Relaxed structures: P63/mmc MoS2(0001) on Pnnm FeSe2(001)

6 cells of MoS2(0001) on 2 of FeSe2(001), with [1-100] along [010]; the film is strained by +4.5% and +0.2% in the plane and −0.7% along its normal. The learned potential PET-MAD placed the film on the substrate, for up to three pairs of terminations. DFT then relaxed up to 6 Å on each side of the interface, with the rest of the substrate held and the rest of the film rigid, and the same atoms of each slab alone.

The interface (26 Fe, 24 Mo, 48 S and 52 Se atoms), relaxed in r2SCAN+rVV10:
150
Lattice="0 5.745 0 -9.5407 0 0 0 0 60.48" pbc="T T F"
Se -8.583 2.055 7.373
Se -3.813 2.055 7.373
Se -5.728 3.684 7.367
Se -0.958 3.684 7.367
Fe -4.77 5.743 7.662
Fe 0 5.743 7.662
Se -6.162 0.778 9.223
Se -1.391 0.778 9.223
Fe -7.154 2.871 9.156
Fe -2.384 2.871 9.156
Se -8.148 4.964 9.22
Se -3.377 4.964 9.22
Se -8.523 2.126 10.953
Se -3.752 2.126 10.953
Se -5.79 3.62 10.953
Se -1.019 3.62 10.953
Fe -9.537 5.744 10.969
Fe -4.767 5.744 10.969
Se -6.137 0.75 12.746
Se -1.367 0.75 12.746
Fe -7.156 2.873 12.746
Fe -2.385 2.873 12.746
Se -8.174 4.995 12.746
Se -3.403 4.995 12.746
Fe -4.77 0 14.531
Fe 0 0 14.531
Se -8.523 2.122 14.531
Se -3.752 2.122 14.531
Se -5.788 3.623 14.531
Se -1.018 3.623 14.531
Se -6.137 0.75 16.317
Se -1.367 0.75 16.317
Fe -7.156 2.873 16.317
Fe -2.385 2.873 16.317
Se -8.174 4.995 16.317
Se -3.403 4.995 16.317
Fe -4.77 0 18.103
Fe 0 0 18.103
Se -8.523 2.122 18.103
Se -3.752 2.122 18.103
Se -5.788 3.623 18.103
Se -1.018 3.623 18.103
Se -6.137 0.75 19.889
Se -1.367 0.75 19.889
Fe -7.156 2.873 19.889
Fe -2.385 2.873 19.889
Se -8.174 4.995 19.889
Se -3.403 4.995 19.889
Fe -4.77 0 21.675
Fe 0 0 21.675
Se -8.523 2.122 21.675
Se -3.752 2.122 21.675
Se -5.788 3.623 21.675
Se -1.018 3.623 21.675
Se -6.137 0.75 23.461
Se -1.367 0.75 23.461
Fe -7.156 2.873 23.461
Fe -2.385 2.873 23.461
Se -8.174 4.995 23.461
Se -3.403 4.995 23.461
Fe -9.535 0.002 25.223
Fe -4.776 0 25.223
Se -3.756 2.125 25.234
Se -1.015 3.622 25.234
Se -8.514 2.129 25.253
Se -5.797 3.619 25.253
Se -6.143 0.763 27
Se -1.369 0.779 26.962
Fe -2.386 2.874 27.006
Se -8.17 4.987 27.002
Se -3.401 4.969 26.961
Fe -7.156 2.875 27.064
Fe -0.016 0.037 28.588
Fe -4.756 5.714 28.584
Se -3.768 2.042 28.776
Se -8.61 2.134 28.843
Se -1 3.707 28.777
Se -5.704 3.618 28.852
S -5.554 0.001 31.766
S -7.151 2.833 31.804
S -0.79 2.815 31.816
S -3.968 2.869 31.827
S -8.746 5.701 31.752
S -2.382 5.726 31.775
Mo -8.736 1.866 33.333
Mo -5.562 1.891 33.335
Mo -2.382 1.877 33.339
Mo -7.149 4.743 33.301
Mo -0.792 4.739 33.307
Mo -3.97 4.764 33.323
S -8.738 5.699 34.836
S -5.57 5.722 34.844
S -0.785 2.844 34.862
S -7.153 2.854 34.861
S -3.97 2.861 34.87
S -2.373 5.713 34.852
S -8.741 1.846 37.94
S -5.561 1.846 37.94
S -2.381 1.846 37.94
S -7.151 4.718 37.94
S -3.971 4.718 37.94
S -0.791 4.718 37.94
Mo -7.151 2.814 39.476
Mo -3.971 2.814 39.476
Mo -0.791 2.814 39.476
Mo -8.741 5.686 39.476
Mo -5.561 5.686 39.476
Mo -2.381 5.686 39.476
S -8.742 1.846 41.013
S -5.561 1.846 41.013
S -2.381 1.846 41.013
S -7.152 4.718 41.013
S -3.971 4.718 41.013
S -0.791 4.718 41.013
S -7.152 2.817 44.1
S -3.971 2.817 44.1
S -0.791 2.817 44.1
S -8.742 5.689 44.1
S -5.561 5.689 44.1
S -2.381 5.689 44.1
Mo -8.742 1.85 45.637
Mo -5.561 1.85 45.637
Mo -2.381 1.85 45.637
Mo -7.152 4.722 45.637
Mo -3.971 4.722 45.637
Mo -0.791 4.722 45.637
S -7.152 2.817 47.174
S -3.971 2.817 47.174
S -0.791 2.817 47.174
S -8.742 5.689 47.174
S -5.562 5.689 47.174
S -2.381 5.689 47.174
S -8.743 1.843 50.224
S -5.563 1.843 50.224
S -2.383 1.843 50.224
S -7.153 4.716 50.224
S -3.973 4.716 50.224
S -0.792 4.716 50.224
Mo -7.153 2.811 51.762
Mo -3.973 2.811 51.762
Mo -0.792 2.811 51.762
Mo -8.743 5.683 51.762
Mo -5.563 5.683 51.762
Mo -2.382 5.683 51.762
S -8.742 1.843 53.298
S -5.562 1.843 53.298
S -2.382 1.843 53.298
S -7.152 4.715 53.298
S -3.972 4.715 53.298
S -0.792 4.715 53.298

The strained slab of P63/mmc MoS2(0001) alone (24 Mo and 48 S atoms), relaxed in r2SCAN+rVV10:
72
Lattice="0 5.745 0 -9.5407 0 0 0 0 34.56" pbc="T T F"
S -7.157 2.86 6.531
S -3.977 2.86 6.531
S -0.797 2.86 6.53
S -8.748 5.733 6.531
S -5.567 5.733 6.531
S -2.387 5.732 6.53
Mo -8.747 1.892 8.062
Mo -5.567 1.893 8.062
Mo -2.387 1.892 8.062
Mo -7.157 4.765 8.062
Mo -3.977 4.765 8.062
Mo -0.797 4.765 8.062
S -7.157 2.861 9.593
S -3.977 2.861 9.593
S -0.797 2.861 9.594
S -8.748 5.733 9.593
S -5.567 5.733 9.593
S -2.387 5.733 9.594
S -8.748 1.877 12.663
S -5.568 1.877 12.663
S -2.388 1.877 12.663
S -7.158 4.75 12.663
S -3.978 4.75 12.663
S -0.797 4.75 12.663
Mo -7.158 2.845 14.199
Mo -3.978 2.845 14.199
Mo -0.797 2.845 14.199
Mo -8.748 5.717 14.199
Mo -5.568 5.717 14.199
Mo -2.388 5.717 14.199
S -8.748 1.877 15.736
S -5.568 1.877 15.736
S -2.388 1.877 15.736
S -7.158 4.749 15.736
S -3.978 4.749 15.736
S -0.798 4.749 15.736
S -7.158 2.848 18.823
S -3.978 2.848 18.823
S -0.798 2.848 18.823
S -8.748 5.721 18.823
S -5.568 5.721 18.823
S -2.388 5.721 18.823
Mo -8.748 1.881 20.36
Mo -5.568 1.881 20.36
Mo -2.388 1.881 20.36
Mo -7.158 4.753 20.36
Mo -3.978 4.753 20.36
Mo -0.798 4.753 20.36
S -7.158 2.848 21.897
S -3.978 2.848 21.897
S -0.798 2.848 21.897
S -8.748 5.72 21.897
S -5.568 5.72 21.897
S -2.388 5.72 21.897
S -8.75 1.875 24.948
S -5.57 1.875 24.948
S -2.389 1.875 24.948
S -7.16 4.747 24.948
S -3.979 4.747 24.948
S -0.799 4.747 24.948
Mo -7.16 2.842 26.485
Mo -3.979 2.842 26.485
Mo -0.799 2.842 26.485
Mo -8.75 5.714 26.485
Mo -5.569 5.714 26.485
Mo -2.389 5.714 26.485
S -8.749 1.874 28.021
S -5.569 1.874 28.021
S -2.389 1.874 28.021
S -7.159 4.747 28.021
S -3.979 4.747 28.021
S -0.798 4.747 28.021
